Relaxed surfaces of AlNi5P (P4/mmm)

Miller indices refer to the conventional cell with roughly a = 3.5 Å, c = 6.5 Å. A slab's termination, or an adsorbate's site, needn't be the most stable one. Unless it was free, the lattice is the bulk crystal's, which may come from another functional.

A (001) slab (4 Al, 20 Ni and 4 P atoms), relaxed in r2SCAN:
28
Lattice="5.0058 0 0 0 5.0058 0 0 0 26.6219" pbc="T T F"
P 0 0 7.241
Ni 1.27 1.27 8.412
Ni 3.735 1.27 8.412
Ni 1.27 3.735 8.412
Ni 3.735 3.735 8.412
Al 0 0 10.116
Ni 2.503 0 10.153
Ni 0 2.503 10.153
Al 2.503 2.503 10.199
Ni 1.239 1.239 11.985
Ni 3.767 1.239 11.985
Ni 1.239 3.767 11.985
Ni 3.767 3.767 11.985
P 0 0 13.339
P 2.503 2.503 13.283
Ni 1.264 1.264 14.637
Ni 3.742 1.264 14.637
Ni 1.264 3.742 14.637
Ni 3.742 3.742 14.637
Al 0 0 16.423
Ni 2.503 0 16.469
Ni 0 2.503 16.469
Al 2.503 2.503 16.506
Ni 1.232 1.232 18.21
Ni 3.773 1.232 18.21
Ni 1.232 3.773 18.21
Ni 3.773 3.773 18.21
P 2.503 2.503 19.381

A (001) slab (2 Al, 10 Ni and 2 P atoms), relaxed in r2SCAN with the first 7 atoms held:
14
Lattice="3.5396 0 0 0 3.5396 0 0 0 25.2967" pbc="T T F"
Al 0 0 10.15
Ni 1.77 1.77 10.15
Ni 1.77 0 11.986
Ni 0 1.77 11.986
P 0 0 13.311
Ni 1.77 0 14.636
Ni 0 1.77 14.636
P 0 0 7.096
Ni 1.77 0 8.327
Ni 0 1.77 8.327
Al 0 0 16.502
Ni 1.77 1.77 16.457
Ni 1.77 0 18.149
Ni 0 1.77 18.149

A (112) slab (6 Al, 30 Ni and 6 P atoms), relaxed in r2SCAN:
42
Lattice="5.0058 0 0 0 8.063 0 0 0 24.1072" pbc="T T F"
P 2.503 1.026 7.061
Ni 1.258 2.86 7.108
Ni 3.748 2.86 7.108
Al 0 5.032 7.098
Ni 2.503 4.986 7.23
Ni 1.309 7.2 7.386
Ni 3.696 7.2 7.386
Ni 1.24 1.21 8.912
Ni 3.766 1.21 8.912
Ni 0 3.426 9.125
Al 2.503 3.42 9.135
P 0 7.466 9.092
Ni 1.246 5.634 9.295
Ni 3.76 5.634 9.295
Ni 1.242 7.714 10.913
Ni 3.764 7.714 10.913
Ni 2.503 1.853 11.035
Al 0 1.855 11.078
P 2.503 5.904 11.074
Ni 1.259 4.071 11.238
Ni 3.747 4.071 11.238
Ni 1.244 6.133 12.869
Ni 3.762 6.133 12.869
Al 2.503 0.286 13.029
P 0 4.3 13.033
Ni 0 0.288 13.072
Ni 1.261 2.49 13.194
Ni 3.745 2.49 13.194
Ni 1.257 4.571 14.812
Ni 3.749 4.571 14.812
P 2.503 2.738 15.015
Al 0 6.784 14.972
Ni 2.503 6.778 14.982
Ni 1.263 0.932 15.196
Ni 3.742 0.932 15.196
Ni 1.193 3.005 16.721
Ni 3.812 3.005 16.721
Ni 0 5.218 16.877
P 0 1.116 17.046
Al 2.503 5.173 17.009
Ni 1.245 7.345 17
Ni 3.761 7.345 17

A (113) slab (14 Al, 70 Ni and 14 P atoms), relaxed in r2SCAN with the first 38 atoms held:
98
Lattice="10.0115 0 0 2.5029 9.815 0 0 0 25.2632" pbc="T T F"
P 2.503 8.021 10.422
P 7.509 8.021 10.422
Ni 1.251 0.017 10.63
Ni 3.754 0.017 10.63
Ni 6.257 0.017 10.63
Ni 8.76 0.017 10.63
Al 2.503 2.156 11.228
Ni 5.006 2.156 11.228
Al 7.509 2.156 11.228
Ni 10.012 2.156 11.228
Ni 1.251 4.295 11.826
Ni 3.754 4.295 11.826
Ni 6.257 4.295 11.826
Ni 8.76 4.295 11.826
P 5.006 6.106 12.034
P 10.012 6.106 12.034
Ni 3.754 7.917 12.241
Ni 6.257 7.917 12.241
Ni 8.76 7.917 12.241
Ni 11.263 7.917 12.241
Ni 2.503 0.241 12.84
Al 5.006 0.241 12.84
Ni 7.509 0.241 12.84
Al 10.012 0.241 12.84
Ni 1.251 2.381 13.438
Ni 3.754 2.381 13.438
Ni 6.257 2.381 13.438
Ni 8.76 2.381 13.438
P 2.503 4.191 13.645
P 7.509 4.191 13.645
Ni 3.754 6.002 13.853
Ni 6.257 6.002 13.853
Ni 8.76 6.002 13.853
Ni 11.263 6.002 13.853
Ni 2.503 8.142 14.451
Al 5.006 8.142 14.451
Ni 7.509 8.142 14.451
Al 10.012 8.142 14.451
P 5.007 2.226 7.274
P 10.016 2.228 7.273
Ni 1.269 3.945 7.556
Ni 3.741 3.942 7.56
Ni 6.273 3.943 7.559
Ni 8.747 3.942 7.558
Al 2.504 6.052 7.932
Al 7.509 6.051 7.932
Ni 5.008 5.967 8.102
Ni 10.015 5.969 8.097
Ni 5.027 0.216 8.261
Ni 10.046 0.216 8.256
Ni 3.792 8.031 8.645
Ni 6.226 8.046 8.64
Ni 8.797 8.033 8.643
Ni 11.233 8.05 8.638
P 2.495 0.067 8.709
P 7.499 0.068 8.71
Ni 1.315 1.997 9.068
Ni 3.694 1.981 9.06
Ni 6.321 1.994 9.066
Ni 8.702 1.975 9.057
Ni 2.504 4.096 9.633
Al 5.006 4.066 9.646
Ni 7.512 4.093 9.633
Al 10.011 4.066 9.644
Ni 6.265 6.195 10.247
Ni 8.754 6.191 10.247
Ni 11.267 6.195 10.244
Ni 3.746 6.192 10.251
Ni 1.242 0.432 15.076
Ni 3.766 0.44 15.08
Ni 8.768 0.446 15.074
Ni 6.248 0.454 15.078
P 10.012 2.248 15.257
P 5.005 2.252 15.265
Ni 1.247 4.082 15.429
Ni 3.763 4.083 15.434
Ni 6.246 4.086 15.433
Ni 8.769 4.085 15.426
Ni 5.004 6.209 16.009
Al 2.451 6.236 16.07
Al 7.56 6.232 16.067
Ni 10.012 6.177 16.133
Ni 3.76 8.301 16.618
Ni 6.254 8.3 16.616
Ni 8.77 8.324 16.563
Ni 11.251 8.325 16.566
P 2.509 0.262 16.924
P 7.503 0.279 16.941
Ni 1.303 2.13 16.987
Ni 8.71 2.137 16.99
Ni 3.699 2.154 16.999
Ni 6.311 2.161 17.002
Ni 2.473 4.26 17.532
Ni 7.538 4.262 17.531
Al 10.012 4.174 17.607
Al 5.005 4.171 17.698
Ni 3.807 6.239 18.005
Ni 6.205 6.241 18.001

A (101) slab (8 Al, 40 Ni and 8 P atoms), relaxed in r2SCAN:
56
Lattice="7.0792 0 0 0 7.2445 0 0 0 26.3335" pbc="T T F"
Al 0 7.206 7.247
Ni 0 4.881 7.782
Ni 3.54 4.892 7.829
Ni 1.736 1.583 8.068
Ni 5.343 1.583 8.068
P 3.54 2.786 8.401
P 0 2.794 8.456
Ni 1.777 6.389 8.587
Ni 5.302 6.389 8.587
Ni 1.765 3.901 9.124
Ni 5.314 3.901 9.124
Ni 3.54 0.71 9.411
Ni 0 0.768 9.532
Al 0 5.534 10.092
Al 3.54 5.515 10.113
Ni 3.54 3.04 10.674
Ni 0 3.058 10.704
Ni 1.765 7.128 11.012
Ni 5.314 7.128 11.012
P 3.54 1.05 11.581
Ni 1.762 4.643 11.596
Ni 5.317 4.643 11.596
P 0 1.055 11.676
Ni 1.779 2.197 12.283
Ni 5.301 2.197 12.283
Ni 3.54 6.25 12.499
Ni 0 6.251 12.536
Al 0 3.777 13.177
Al 3.54 3.795 13.157
Ni 0 1.321 13.835
Ni 3.54 1.32 13.797
Ni 1.761 5.374 14.05
Ni 5.318 5.374 14.05
Ni 1.777 2.929 14.738
Ni 5.302 2.929 14.738
P 3.54 6.517 14.657
P 0 6.522 14.753
Ni 1.774 0.443 15.321
Ni 5.305 0.443 15.321
Ni 3.54 4.514 15.629
Ni 0 4.532 15.66
Al 3.54 2.038 16.241
Al 0 2.056 16.22
Ni 3.54 6.804 16.801
Ni 0 6.861 16.923
Ni 1.774 3.67 17.209
Ni 5.305 3.67 17.209
Ni 1.763 1.182 17.746
Ni 5.316 1.182 17.746
P 0 4.786 17.932
P 3.54 4.777 17.877
Ni 1.804 5.989 18.266
Ni 5.275 5.989 18.266
Ni 0 2.68 18.505
Ni 3.54 2.69 18.551
Al 3.54 0.366 19.086
